Relaxed structures: amorphous SiO2/HfO2 with an oxide layer of 50% Li and 50% Mo

Each slab has the added oxide between SiO2 below and HfO2 above. Learned potentials melted, quenched and relaxed it. DFT then relaxed only its middle, for up to 12 steps.

A slab (Hf24Li4Mo4O110Si24), relaxed in r2SCAN:
166
Lattice="10.5 0 0 0 10.5 0 0 0 29" pbc="T T F"
O 7.79 6.24 5.178
O 4.939 6.402 5.23
O 10.41 6.859 5.168
O 6.233 4.165 5.403
O 9.533 4.225 5.509
O 0.733 9.463 5.54
O 2.525 7.428 5.553
O 2.498 0.951 5.718
Si 6.339 5.727 5.733
O 10.414 1.648 5.825
O 7.831 2.153 5.8
Si 9.263 5.832 5.761
Si 0.988 7.881 5.889
O 5.089 1.95 5.962
Si 1.001 0.464 6.166
Si 9.294 2.764 6.234
Si 6.422 2.822 6.271
Si 3.802 6.824 6.345
Si 3.625 1.691 6.63
O 2.949 3.075 7.117
O 6.349 5.993 7.34
O 4.55 7.909 7.31
O 3.467 5.588 7.378
O 9.305 6.053 7.385
O 0.857 7.606 7.491
O 1.061 4.887 7.728
O 0.977 0.293 7.772
O 7.126 8.416 7.815
O 3.947 0.714 7.863
O 9.174 3.035 7.858
O 6.599 3.22 7.858
Si 2.572 4.368 7.991
Si 5.906 7.375 8.045
Si 0.24 6.236 8.121
O 9.079 9.995 8.504
O 6.504 0.295 8.608
Si 7.905 3.385 8.835
Si 7.565 9.588 8.834
Si 0.057 10.396 9.046
Si 4.959 0.511 9.079
O 2.755 4.003 9.564
O 8.116 4.821 9.607
O 5.693 7.176 9.609
O 0.342 6.362 9.702
O 0.755 9.213 9.902
O 4.437 9.729 9.908
O 4.798 1.807 10.031
O 10.463 1.144 10.104
O 7.727 2.35 10.069
Li 1.374 2.639 10.44
O 7.433 8.988 10.355
Si 6.439 7.791 10.9
Si 3.294 4.508 11.084
Si 8.208 5.249 11.188
O 4.613 5.289 11.214
Si 0.568 6.092 11.285
O 7.35 6.59 11.535
Si 1.076 8.985 11.481
Si 4.156 9.473 11.495
Si 4.621 1.869 11.645
O 1.88 5.198 11.618
Si 7.566 2.446 11.693
O 9.723 5.334 11.721
O 2.668 8.909 11.713
Si 10.298 1.175 11.793
O 3.477 3.027 11.9
O 5.326 8.416 11.916
O 0.564 7.543 11.991
O 7.595 4.04 12.076
O 4.118 0.438 12.201
O 8.75 1.477 12.223
O 6.094 2.097 12.246
O 0.798 2.314 12.179
O 0.253 10.153 12.289
Li 5.81 5.103 12.566
Li 2.045 2.818 13.404
O 6.574 10.269 13.881
O 5.713 5.751 14.247
Li 0.031 9.572 14.487
O 8.823 8.897 14.737
O 1.678 10.224 15.045
O 2.643 2.341 15.084
Mo 7.234 9.451 15.213
O 8.721 2.754 15.425
O 6.096 8.041 15.723
Mo 5.765 6.196 15.909
Mo 2.341 0.962 16.083
O 3.911 0.25 16.521
O 7.195 5.366 16.506
O 4.217 5.579 16.509
O 7.417 0.081 16.558
O 0.352 1.272 16.599
Mo 9.67 2.747 16.813
O 0.219 4.167 16.772
O 2.293 1.411 18.108
O 8.727 3.741 18.224
O 9.132 1.392 18.284
O 2.19 6.641 18.301
O 5.75 6.663 18.253
O 5.714 1.354 18.425
O 9.25 6.37 18.401
O 2.115 9.447 18.396
O 5.699 9.365 18.434
O 9.242 9.354 18.438
O 2.294 4.142 18.452
O 5.66 4.15 18.517
Hf 0.597 5.45 18.644
Hf 0.401 0.094 18.698
Hf 7.374 0.123 18.692
Hf 4.029 0.152 18.659
Hf 3.954 5.411 18.665
Hf 7.395 5.392 18.677
Hf 5.67 2.74 19.921
Hf 2.227 2.761 19.88
Hf 9.212 7.922 19.895
Hf 2.212 8.031 19.871
Hf 5.708 7.992 19.895
O 0.464 1.615 20.02
Hf 9.104 2.708 19.982
O 3.885 1.599 20.117
O 0.496 6.882 20.144
O 3.963 6.862 20.095
O 7.44 6.85 20.128
O 7.453 1.564 20.2
O 0.345 4.151 20.234
O 3.931 9.384 20.329
O 7.448 9.364 20.346
O 3.929 4.127 20.383
O 7.492 4.139 20.376
O 0.44 9.403 20.372
O 2.188 2.992 22.026
O 5.686 2.991 22.026
O 9.187 2.992 22.027
O 2.185 8.242 22.027
O 5.687 8.242 22.029
O 9.187 8.242 22.029
O 2.188 0.267 22.222
O 5.689 0.266 22.221
O 9.187 0.266 22.226
O 2.19 5.517 22.219
O 5.686 5.516 22.222
O 9.188 5.515 22.225
Hf 0.439 4.403 22.51
Hf 3.938 4.402 22.511
Hf 7.436 4.403 22.511
Hf 0.438 9.652 22.513
Hf 3.937 9.654 22.511
Hf 7.437 9.653 22.515
Hf 2.189 1.739 23.609
Hf 5.688 1.738 23.609
Hf 9.187 1.738 23.611
Hf 2.189 6.987 23.609
Hf 5.687 6.987 23.611
Hf 9.188 6.987 23.611
O 0.438 0.59 24.036
O 3.939 0.591 24.035
O 7.437 0.59 24.04
O 0.438 3.029 23.98
O 3.937 3.031 23.982
O 7.434 3.03 23.981
O 0.441 5.838 24.035
O 3.938 5.84 24.038
O 7.436 5.841 24.035
O 0.438 8.277 23.984
O 3.934 8.281 23.981
O 7.437 8.28 23.986

A slab (Hf24Li4Mo4O110Si24), relaxed in r2SCAN:
166
Lattice="10.5 0 0 0 10.5 0 0 0 29" pbc="T T F"
O 7.074 5.351 5.225
O 8.519 3.264 5.296
O 4.987 6.878 5.385
O 9.658 9.838 5.416
O 0.181 1.954 5.564
O 0.359 4.674 5.576
O 10.15 7.222 5.588
O 5.812 2.971 5.663
O 3.707 4.437 5.699
O 2.232 6.563 5.655
O 7.643 7.976 5.665
Si 7.146 3.866 5.893
Si 6.57 6.749 5.875
Si 9.993 3.36 5.987
Si 3.713 6.039 6.048
Si 9.18 8.419 6.092
Si 0.029 0.477 6.216
Si 0.732 6.16 6.156
O 3.584 1.677 6.308
Si 4.358 3.107 6.397
O 1.559 10.446 6.424
Si 2.772 0.63 7.266
O 7.267 3.893 7.518
O 6.54 6.491 7.464
O 9.819 3.483 7.599
O 9.779 0.637 7.66
O 3.912 6.239 7.652
O 9.44 8.628 7.711
O 0.684 6.24 7.786
O 3.672 9.899 7.868
O 4.418 3.445 7.967
O 2.139 1.494 8.495
Si 8.556 4.02 8.473
Si 5.299 6.483 8.475
Si 9.726 9.904 8.737
O 8.817 5.601 8.796
Si 10.296 6.186 9.133
O 5.102 7.964 9.162
O 5.686 5.206 9.393
Si 4.138 9.271 9.356
Si 4.584 3.988 9.479
O 8.449 10.012 9.74
O 0.577 10.193 9.662
O 8.401 3.045 9.751
O 10.057 7.649 9.845
Si 1.449 1.089 9.894
O 4.874 0.029 10.062
O 3.415 4.821 10.25
O 0.403 2.247 10.285
O 0.434 5.268 10.335
O 4.872 2.662 10.375
O 2.984 8.812 10.447
Si 9.441 2.535 10.874
O 2.665 1.101 10.972
Si 4.317 1.242 11.001
Si 8.287 10.231 11.336
Si 9.988 7.746 11.457
O 8.975 1.192 11.662
Si 3.871 5.314 11.772
Si 10.357 5.09 11.875
Si 2.563 8.211 11.92
O 6.823 10.241 11.948
O 9.534 3.7 11.979
O 9.308 6.364 11.999
O 0.971 7.92 11.976
O 5.406 5.161 12.127
O 3.327 6.807 12.079
O 9.093 8.966 12.058
O 4.867 1.273 12.507
O 3.149 4.138 12.653
Li 6.713 6.265 12.69
Li 5.333 3.342 12.77
O 0.925 5.175 13.044
O 2.759 9.142 13.236
Mo 6.544 0.8 13.615
Li 9.863 1.464 13.578
O 6.913 2.472 13.605
O 0.411 10.387 13.605
O 0.996 2.549 13.788
O 8.182 0.114 14.112
Mo 1.985 3.881 14.101
O 6.891 7.263 14.297
Si 1.835 10.001 14.324
O 10.045 7.032 14.584
Hf 9.656 9.061 14.572
O 9.282 4.245 14.82
O 2.713 0.68 14.89
O 3.416 3.208 14.947
O 5.5 0.469 15.006
O 4.974 5.609 15.2
O 1.107 9.204 15.618
O 1.268 4.688 15.682
Mo 9.695 5.636 15.678
Mo 6.167 6.657 15.791
Hf 4.004 1.608 16.12
O 8.104 6.165 16.216
O 8.704 8.99 16.189
O 5.419 8.075 16.586
O 5.657 2.414 17.021
O 3.42 0.172 17.454
O 3.107 2.968 17.488
O 10.352 5.604 17.51
O 6.214 5.504 17.589
O 10.185 0.404 17.708
Hf 1.634 4.417 17.766
O 3.354 5.474 17.839
Hf 1.476 9.783 17.948
O 6.736 10.298 17.912
Hf 4.882 3.938 18.054
Hf 8.658 9.493 18.077
Hf 4.883 9.394 18.192
O 0.076 8.393 18.522
O 2.9 8.392 18.465
O 0.744 3.085 18.849
O 8.177 7.693 18.852
O 8.313 2.48 19.026
Hf 6.672 1.426 19.285
Hf 6.747 6.371 19.342
Hf 10.03 6.616 19.3
O 5.231 7.779 19.339
Hf 10.072 1.612 19.362
Hf 3.417 6.714 19.389
Li 3.537 1.478 19.631
O 5.197 2.737 19.564
O 1.452 5.736 19.61
O 1.383 0.2 19.699
O 4.993 0.052 19.812
O 8.508 0.059 19.85
O 4.959 5.311 19.844
O 8.489 5.384 19.833
O 3.215 1.31 21.455
O 6.72 1.307 21.455
O 10.217 1.31 21.458
O 3.214 6.561 21.457
O 6.719 6.557 21.452
O 10.22 6.558 21.452
O 6.718 4.03 21.645
O 6.719 9.279 21.648
O 10.217 9.281 21.649
O 3.218 4.031 21.652
O 10.219 4.03 21.654
O 3.217 9.283 21.654
Hf 1.469 5.146 21.941
Hf 4.968 5.145 21.936
Hf 8.469 5.144 21.935
Hf 1.466 10.397 21.941
Hf 4.969 10.394 21.938
Hf 8.468 10.396 21.939
Hf 3.218 2.558 23.041
Hf 6.718 2.559 23.038
Hf 10.217 2.559 23.045
Hf 3.217 7.809 23.042
Hf 6.718 7.807 23.038
Hf 10.217 7.808 23.038
O 1.468 1.264 23.416
O 4.967 1.262 23.41
O 8.468 1.264 23.415
O 1.466 6.514 23.415
O 4.97 6.511 23.411
O 8.469 6.513 23.408
O 1.468 3.707 23.468
O 4.969 3.704 23.463
O 8.464 3.707 23.465
O 1.465 8.956 23.466
O 4.969 8.954 23.465
O 8.467 8.955 23.465

A slab (Hf24Li4Mo4O110Si24), relaxed in r2SCAN:
166
Lattice="10.5 0 0 0 10.5 0 0 0 29" pbc="T T F"
O 1.726 0.815 5.238
O 8.563 4.352 5.292
O 4.494 1.259 5.437
O 8.873 7.211 5.371
O 9.904 9.843 5.359
O 7.326 1.817 5.562
O 9.898 2.016 5.596
O 2.766 3.223 5.619
O 5.592 3.574 5.843
Si 0.227 0.651 5.9
Si 2.967 1.622 5.93
Si 8.208 5.837 5.947
O 6.58 5.995 5.9
Si 8.563 2.838 5.977
Si 5.797 2.002 6.105
O 1.761 5.754 6.124
Si 9.53 8.482 6.187
Si 2.728 4.519 6.573
Si 5.654 4.928 6.708
O 0.451 7.987 6.741
O 4.114 5.325 6.834
Si 1.43 6.865 7.275
O 8.553 8.902 7.4
O 0.432 0.506 7.516
O 2.876 1.287 7.524
O 8.64 5.703 7.518
O 8.455 3.114 7.591
O 5.712 1.647 7.676
O 2.737 7.598 7.905
O 2.188 3.916 7.988
O 6.353 4.644 8.155
Si 7.969 4.474 8.365
Si 1.719 0.686 8.499
O 0.811 6.047 8.527
O 6.681 10.021 8.818
Si 8.082 9.222 8.897
Si 6.016 0.97 9.095
O 1.865 9.706 9.101
Si 1.718 4.862 9.187
Si 2.652 8.341 9.363
O 9.111 10.174 9.741
O 1.485 1.601 9.795
O 8.555 4.511 9.842
O 7.831 7.892 9.808
O 6.887 2.03 9.963
O 3.05 5.357 10.009
O 4.071 8.797 9.97
O 4.755 0.718 10.084
O 0.785 4.103 10.222
O 1.955 7.528 10.619
Si 4.129 10.058 11.024
Si 2.761 6.28 11.332
Si 1.514 1.166 11.363
Si 7.918 7.678 11.43
Si 9.219 10.382 11.358
Si 8.641 4.699 11.451
O 2.792 0.235 11.642
Si 7.131 2.182 11.559
O 8.653 6.274 11.742
O 0.228 0.276 11.758
Si 0.939 4.014 11.822
O 8.31 1.123 11.885
O 7.436 3.736 11.946
O 8.743 8.965 12.009
O 6.496 7.511 12.136
O 1.569 2.567 12.211
O 4.002 6.817 12.158
O 9.91 4.121 12.291
O 1.872 5.279 12.309
O 4.789 9.419 12.348
O 5.828 1.924 12.499
Si 5.085 7.854 12.843
O 4.507 4.273 13.806
O 6.841 10.25 13.988
Mo 5.526 2.911 14.097
O 4.966 7.859 14.413
Li 2.786 4.869 14.476
Li 4.459 9.775 14.521
O 9.688 9.948 14.741
O 6.94 3.462 14.835
O 9.246 7.064 14.887
O 0.897 5.289 14.969
O 4.683 1.809 15.245
Mo 7.954 9.989 15.246
O 2.819 10.466 15.24
O 0.992 1.773 15.661
Hf 1.014 10.104 15.773
Mo 10.463 6.523 15.919
O 0.97 8.037 16.01
O 2.757 3.737 16.06
Li 5.327 6.993 16.07
O 7.364 8.579 16.215
O 7.856 0.885 16.308
Hf 0.63 3.591 16.393
Hf 3.061 1.678 16.498
O 9.438 4.871 16.467
O 1.42 0.019 17.623
O 1.33 5.535 17.569
O 4.36 6.157 17.684
O 4.131 10.483 17.692
O 9.601 2.75 17.795
O 7.033 6.264 17.779
O 7.045 2.962 17.932
O 9.699 6.998 17.924
O 4.209 2.728 18.001
O 1.687 2.824 18.025
Hf 3.178 4.606 18.072
Hf 8.23 4.567 18.094
Hf 8.012 8.13 18.133
O 9.311 9.72 18.253
Hf 8.251 1.165 18.378
O 6.697 9.962 18.416
Mo 5.037 10.041 19.137
Li 3.096 1.877 19.297
Hf 0.563 6.252 19.361
Hf 5.615 6.33 19.37
Hf 0.549 10.051 19.389
Hf 0.335 2.848 19.524
Hf 5.692 2.937 19.472
O 9.71 4.684 19.5
O 4.577 8.355 19.492
O 4.477 4.63 19.702
O 9.728 1.165 19.758
O 1.266 8.145 19.764
O 1.824 4.67 19.885
O 6.977 4.681 19.866
O 7.202 7.795 19.879
O 4.573 1.064 19.998
O 1.684 1.153 20.003
O 7.111 1.453 19.952
O 0.552 2.896 21.567
O 5.802 2.896 21.573
O 0.55 6.397 21.568
O 5.8 6.398 21.573
O 0.55 9.895 21.568
O 5.799 9.896 21.573
O 3.081 2.897 21.766
O 8.329 2.897 21.77
O 3.079 6.396 21.767
O 8.327 6.399 21.771
O 3.078 9.897 21.767
O 8.327 9.897 21.77
Hf 1.967 1.147 22.051
Hf 7.216 1.148 22.058
Hf 1.968 4.645 22.051
Hf 7.217 4.647 22.057
Hf 1.966 8.146 22.051
Hf 7.214 8.148 22.06
Hf 4.553 2.895 23.157
Hf 9.805 2.896 23.154
Hf 4.55 6.395 23.157
Hf 9.803 6.397 23.154
Hf 4.55 9.896 23.158
Hf 9.803 9.896 23.154
O 0.598 1.147 23.522
O 5.847 1.146 23.53
O 0.599 4.644 23.522
O 5.847 4.646 23.527
O 0.598 8.147 23.525
O 5.846 8.146 23.532
O 3.405 1.147 23.58
O 8.658 1.147 23.583
O 3.406 4.646 23.581
O 8.659 4.649 23.582
O 3.405 8.146 23.579
O 8.658 8.148 23.583

A slab (Hf24Li4Mo4O110Si24), relaxed in r2SCAN:
166
Lattice="10.5 0 0 0 10.5 0 0 0 29" pbc="T T F"
O 9.453 1.031 5.233
O 2.692 1.472 5.246
O 0.976 9.902 5.225
O 9.105 8.671 5.432
O 3.424 9.337 5.418
O 3.265 4.152 5.468
O 4.354 6.725 5.491
O 8.498 3.562 5.615
Si 9.963 10.041 5.745
Si 2.359 10.477 5.84
O 0.69 3.065 5.864
O 5.934 4.643 5.903
Si 9.647 2.476 6.028
Si 2.338 2.895 5.996
O 8.193 6.123 5.959
Si 4.397 5.188 6.106
Si 4.208 8.184 6.238
Si 7.524 4.675 6.343
O 5.645 8.907 6.517
Si 8.807 7.499 6.565
O 10.143 7.243 7.428
O 9.979 10.101 7.367
O 2.252 0.192 7.472
O 9.347 2.107 7.591
O 2.799 2.696 7.552
O 3.351 7.867 7.591
O 7.481 0.161 7.719
O 3.961 5.355 7.675
O 7.769 8.031 7.672
Si 6.704 9.219 7.702
O 7.533 4.379 7.93
Si 9.003 0.622 8.148
Si 2.952 1.328 8.417
Si 3.072 6.487 8.427
O 1.5 6.109 8.56
O 4.458 0.77 8.681
Si 0.133 6.898 8.88
O 5.949 9.183 9.146
Si 7.472 3.903 9.456
O 7.071 2.324 9.616
O 9.37 0.446 9.675
O 9.606 5.965 9.67
O 0.27 8.263 9.729
O 2.223 1.381 9.849
Si 4.981 10.256 9.87
O 3.472 6.88 9.977
O 6.295 4.801 10.172
O 8.728 3.984 10.51
O 3.784 9.449 10.594
O 5.748 0.613 11.03
Si 6.85 1.783 11.147
Si 3.271 8.011 11.146
Si 9.612 0.565 11.24
O 1.96 3.619 11.15
Si 9.252 5.529 11.227
Si 1.851 2.013 11.265
Si 0.188 8.27 11.358
O 0.283 1.645 11.585
O 1.758 8.171 11.729
O 8.235 1.205 11.812
Si 6.422 4.684 11.797
O 9.654 7.116 11.848
O 10.03 9.662 11.876
O 6.479 3.057 12.093
Li 9.318 3.035 12.209
O 10.404 4.787 12.178
O 7.798 5.541 12.162
O 2.828 1.583 12.516
Si 1.448 4.445 12.461
O 4.127 7.583 12.464
O 5.166 5.218 12.611
O 2.502 5.613 12.727
Si 3.977 6.148 13.197
Li 8.317 7.108 13.266
O 1.437 3.412 13.732
O 9.012 2.772 14.031
O 6.667 7.993 13.981
O 0.243 7.95 14.245
Mo 2.857 2.253 14.314
O 4.406 3.088 14.66
O 4.024 6.055 14.809
O 2.651 0.805 15.127
O 9.021 5.256 15.36
Mo 8.921 3.514 15.573
Mo 6.896 8.158 15.678
O 8.698 8.363 15.735
Mo 0.16 8.015 15.937
O 2.405 3.276 16.073
Hf 3.924 4.581 16.157
O 7.317 3.06 16.26
O 5.968 9.584 16.321
O 6.472 6.606 16.35
O 1.344 6.742 16.365
O 0.759 9.594 16.537
O 10.285 2.949 16.598
Li 8.378 6.112 16.878
O 5.157 4.305 17.666
O 9.878 7.305 17.733
Hf 1.446 3.04 17.902
O 2.728 4.983 17.895
O 2.693 1.256 18.002
O 7.94 1.192 18.102
O 5.418 1.427 18.102
O 7.437 8.356 18.149
O 7.871 4.82 18.171
Hf 6.546 10.173 18.226
Hf 6.74 3.046 18.281
O 2.287 8.292 18.383
Hf 1.415 10.223 18.429
Hf 1.198 6.434 18.503
Li 6.565 6.493 18.474
O 0.318 4.528 18.732
O 0.346 1.585 18.826
O 4.939 6.615 19.321
O 4.974 9.811 19.425
O 10.214 9.753 19.413
Hf 8.916 8.149 19.527
Hf 4.008 1.394 19.56
Hf 4.043 4.772 19.558
Hf 9.129 1.075 19.673
Hf 9.092 4.959 19.709
Hf 3.796 8.184 19.703
O 2.647 3.088 19.871
O 5.268 3.151 19.914
O 8.139 2.989 20.017
O 10.322 6.659 20.008
O 2.546 6.403 20.138
O 7.757 10.029 20.108
O 2.557 10.163 20.133
O 7.776 6.517 20.161
O 3.736 1.278 21.758
O 8.987 1.278 21.76
O 3.736 4.772 21.756
O 8.985 4.774 21.761
O 3.734 8.277 21.754
O 8.983 8.275 21.759
O 6.458 1.273 21.948
O 1.208 1.281 21.954
O 1.206 4.776 21.952
O 6.457 4.77 21.953
O 1.206 8.277 21.954
O 6.456 8.271 21.95
Hf 2.325 3.028 22.242
Hf 7.575 3.022 22.241
Hf 2.32 6.526 22.238
Hf 7.571 6.522 22.242
Hf 2.322 10.028 22.24
Hf 7.573 10.023 22.241
Hf 4.99 1.272 23.342
Hf 10.238 1.277 23.345
Hf 4.987 4.77 23.342
Hf 10.238 4.774 23.345
Hf 4.984 8.271 23.339
Hf 10.235 8.275 23.344
O 3.695 3.026 23.718
O 8.944 3.026 23.718
O 3.69 6.527 23.709
O 8.94 6.528 23.716
O 3.692 10.023 23.713
O 8.941 10.026 23.716
O 0.887 3.028 23.771
O 6.137 3.019 23.767
O 0.883 6.524 23.767
O 6.131 6.52 23.765
O 0.883 10.027 23.766
O 6.134 10.022 23.763

A slab (Hf24Li4Mo4O110Si24), relaxed in r2SCAN:
166
Lattice="10.5 0 0 0 10.5 0 0 0 29" pbc="T T F"
O 9.097 1.572 5.099
O 8.231 4.339 5.187
O 7.171 6.848 5.189
O 8.261 9.441 5.245
O 0.413 10.182 5.488
Si 9.341 0.075 5.75
O 3.192 10.084 5.84
Si 8.939 3.014 5.891
O 5.529 4.785 5.859
Si 7.1 5.345 5.869
Si 7.196 8.347 5.877
O 5.653 8.899 5.895
O 5.599 0.946 6.073
O 2.897 3.779 6.312
O 10.487 3.394 6.402
Si 4.717 10.113 6.46
Si 1.708 10.411 6.472
O 1.726 1.472 6.91
O 7.702 2.66 6.914
Si 4.393 4.19 6.918
Si 1.526 3.075 6.976
Si 6.295 1.896 7.212
O 9.164 0.213 7.368
O 7.541 5.536 7.429
O 7.702 8.119 7.406
O 5.116 2.912 7.614
O 1.435 9.415 7.728
O 4.487 10.1 8.069
O 4.138 5.215 8.151
O 6.744 0.899 8.403
Si 7.386 6.855 8.373
O 1.603 3.578 8.509
Si 8.28 0.438 8.688
O 5.848 6.997 8.872
Si 1.556 9.354 9.345
Si 4.803 5.9 9.508
O 8.104 9.544 9.549
O 8.44 6.736 9.557
O 0.971 7.918 9.715
Si 4.388 10.191 9.666
O 8.818 1.474 9.807
O 0.804 0.153 9.975
O 3.029 9.407 9.998
O 4.237 1.237 10.126
Si 1.45 3.888 10.056
O 0.949 5.373 10.37
O 5.454 4.766 10.523
O 3.902 6.797 10.51
O 5.592 9.491 10.465
O 2.926 3.552 10.62
O 0.479 2.774 10.69
Si 7.145 9.428 10.854
Si 0.894 6.89 10.952
Si 0.797 1.253 11.176
Si 3.514 2.162 11.229
Si 8.507 6.854 11.163
Si 8.588 1.348 11.431
O 9.975 7.221 11.633
O 7.425 8.006 11.629
O 8.244 5.389 11.717
O 7.507 0.194 11.795
O 2.273 1.312 11.879
O 8.021 2.755 11.911
O 10.013 0.937 12.105
Si 5.025 4.341 12.074
O 1.979 7.121 12.104
O 4.613 2.766 12.238
Si 3.586 6.89 12.15
Si 7.845 4.153 12.633
O 3.925 5.361 12.643
O 6.318 4.436 13.048
O 4.298 7.931 13.136
Li 6.23 8.158 13.642
O 9.697 8.583 13.888
O 8.699 4.116 14.007
O 1.938 8.188 14.652
O 5.76 9.244 15.039
O 7.823 6.624 15.169
Mo 0.323 8.653 15.156
Hf 3.928 8.878 15.213
O 1.389 5.376 15.477
O 0.525 10.376 15.502
Mo 8.193 5.009 15.561
O 3.18 0.031 16.153
O 1.837 2.764 16.202
O 6.757 4.33 16.216
Li 6.647 9.829 16.522
O 7.198 1.288 16.588
O 9.536 4.714 16.741
O 10.164 7.824 16.652
Li 5.959 2.747 16.768
Mo 1.706 4.462 16.842
O 3.998 7.814 16.84
Hf 1.645 0.856 16.984
O 10.001 1.484 16.987
O 3.429 4.719 17.222
Mo 8.494 1.176 17.745
O 8.559 9.81 17.894
O 1.01 5.739 18.285
O 0.794 9.795 18.29
O 8.309 2.985 18.427
O 0.68 3.26 18.393
O 5.904 9.717 18.421
O 5.525 3.05 18.59
O 5.992 6.358 18.618
Hf 4.678 8.104 18.646
Hf 9.792 8.309 18.578
Hf 9.6 4.564 18.848
O 8.917 6.456 18.773
O 2.521 1.282 18.953
Hf 4.607 4.825 18.96
Li 4.435 0.668 19.125
O 3.528 6.625 19.476
O 3.491 9.407 19.618
O 8.083 1.029 19.705
O 2.946 4.269 20.041
Hf 1.713 9.969 20.045
Hf 1.616 2.752 20.061
Hf 6.899 2.855 20.059
Hf 1.776 6.115 20.108
Hf 7.307 6.505 20.143
O 8.349 8.389 20.133
Hf 6.936 9.881 20.125
O 8.143 4.587 20.299
O 0.729 8.021 20.285
O 5.715 1.09 20.625
O 0.383 4.561 20.596
O 5.823 8.076 20.603
O 0.56 1.091 20.659
O 5.682 4.599 20.652
O 1.658 2.834 22.243
O 6.908 2.829 22.248
O 1.657 6.332 22.247
O 6.907 6.333 22.247
O 1.656 9.831 22.242
O 6.908 9.838 22.248
O 4.38 2.832 22.441
O 9.63 2.834 22.439
O 4.381 6.332 22.442
O 9.629 6.333 22.441
O 4.38 9.834 22.437
O 9.629 9.832 22.437
Hf 0.244 1.083 22.723
Hf 5.497 1.083 22.734
Hf 0.245 4.584 22.729
Hf 5.494 4.582 22.731
Hf 0.245 8.083 22.727
Hf 5.494 8.084 22.729
Hf 2.908 2.831 23.829
Hf 8.16 2.832 23.832
Hf 2.909 6.331 23.831
Hf 8.159 6.332 23.831
Hf 2.908 9.831 23.827
Hf 8.16 9.832 23.832
O 1.614 1.083 24.197
O 6.865 1.086 24.211
O 1.614 4.583 24.204
O 6.865 4.584 24.204
O 1.614 8.087 24.202
O 6.865 8.086 24.202
O 4.055 1.08 24.256
O 9.308 1.081 24.252
O 4.056 4.581 24.255
O 9.306 4.582 24.255
O 4.055 8.082 24.253
O 9.306 8.083 24.255
